Relaxed point defects in BiNb3O16AgNa11 (Cm)

Each is one defect in a periodic cell, named by the atoms that it adds and removes. Nearby atoms may have rearranged, and its site needn't be the most stable one. Unless it was free, the lattice is the bulk crystal's, which may come from another functional.

One O vacancy (Ag4Bi4Na44Nb12O63), relaxed in r2SCANh:
127
Lattice="0 12.9405 0 -9.227 -6.4703 -6.542 -0.1681 0 13.1225" pbc="T T T"
Na -8.086 -3.13 -4.871
Ag -8.284 0.016 -4.912
Na -8.071 3.155 -4.866
Nb -8.082 6.48 -4.764
O -8.194 -5.041 -3.559
O -8.187 5.064 -3.56
Na -5.781 4.826 -3.364
Na -5.819 -1.61 -3.252
Na -5.904 8.063 -3.277
Na -5.82 1.661 -3.23
O -8.163 -1.489 -3.064
O -8.171 1.526 -3.05
Bi -3.366 6.541 -1.754
Na -8.115 -3.292 -1.681
Bi -8.09 0.014 -1.658
Na -3.598 0.027 -1.657
Na -3.472 3.246 -1.74
Na -8.153 3.328 -1.694
O -6.038 0.02 -1.584
Na -8.24 6.501 -1.622
Na -3.484 9.824 -1.565
O -5.687 -3.566 -1.432
O -5.759 3.565 -1.447
O -5.848 6.495 -1.293
O -3.113 1.599 -0.085
Nb -5.938 4.81 -0.063
O -3.666 5.171 -0.114
O -7.795 -4.842 -0.011
Na -5.787 -1.617 0.005
O -3.097 -1.511 -0.04
O -8.316 -1.374 0.004
O -8.354 1.415 0.028
Na -5.755 1.672 -0.003
Nb -1.252 1.759 -0.019
O -7.821 4.879 -0.042
Na -1.137 4.899 -0.02
Na -1.085 8.093 0.006
Nb -5.901 8.196 0.042
Nb -1.238 11.229 0
O -3.745 7.989 0.197
O -0.917 0.013 1.299
O -5.838 -3.478 1.436
O -1.134 2.973 1.389
O -5.768 3.586 1.369
O -5.579 6.494 1.352
O -1.119 10.015 1.402
O -6.256 0.016 1.545
Ag -3.702 0.045 1.648
Na -3.514 3.232 1.624
O -1.627 6.521 1.556
Na -8.152 -3.316 1.704
Na -8.115 3.35 1.693
Ag -8.314 6.493 1.653
Na -3.533 9.82 1.704
Nb -8.101 0.004 1.793
Nb -3.49 6.579 1.766
O -8.207 -1.406 3
O -8.177 1.432 2.994
O -3.596 5.108 2.95
O -3.579 7.92 3.068
Na -5.856 -1.664 3.218
Na -5.849 1.702 3.211
Na -1.239 4.849 3.193
Na -5.891 4.92 3.247
Na -1.223 8.143 3.239
Na -1.26 1.661 3.31
Na -5.906 8.127 3.332
Na -1.264 11.356 3.288
O -8.242 -4.947 3.514
O -3.582 -1.501 3.507
O -3.585 1.511 3.5
O -8.241 4.98 3.51
Na -3.562 3.34 4.823
Na -8.21 -3.145 4.878
Na -8.293 0 4.911
Bi -3.511 0.005 4.907
Na -8.18 3.205 4.906
Bi -8.169 6.489 4.912
Na -3.666 6.474 4.895
Na -3.559 9.613 4.867
O -1.459 0.009 4.972
O -6.117 6.484 4.992
O -1.16 3.532 5.128
O -5.822 -2.941 5.174
O -5.704 -0.004 5.194
O -5.815 2.946 5.173
O -1.057 6.482 5.188
O -1.213 9.39 5.204
O -7.838 -1.558 6.525
O -7.838 1.569 6.517
Nb -1.31 4.731 6.538
O -3.17 4.902 6.478
O -8.423 -5.063 6.58
Nb -5.981 -1.723 6.574
O -3.752 -1.394 6.572
O -3.759 1.392 6.585
Na -1.155 1.618 6.566
Nb -5.974 1.737 6.576
Na -5.835 4.871 6.583
O -8.428 5.08 6.577
O -3.201 7.976 6.635
Na -5.868 8.089 6.597
Nb -1.299 8.187 6.612
Na -1.141 11.343 6.572
O -5.638 -0.001 7.891
O -0.961 6.468 7.893
O -5.843 -2.949 7.987
O -5.864 2.956 7.982
O -1.188 3.524 7.951
O -1.213 9.413 8.021
O -1.72 0.007 8.125
O -6.389 6.489 8.149
Na -3.551 9.782 8.063
Na -3.57 3.316 8.213
Ag -3.637 6.48 8.235
Nb -3.57 0.016 8.357
O -3.669 -1.425 9.561
O -3.676 1.423 9.566
Na -1.294 1.67 9.772
Na -1.293 11.331 9.796
Na -1.287 4.845 9.853
O -3.642 4.999 9.873
Na -1.132 8.155 9.933
O -1.433 6.491 11.478
O -1.138 0.013 11.724
O -1.256 2.966 11.696
O -1.295 9.994 11.701
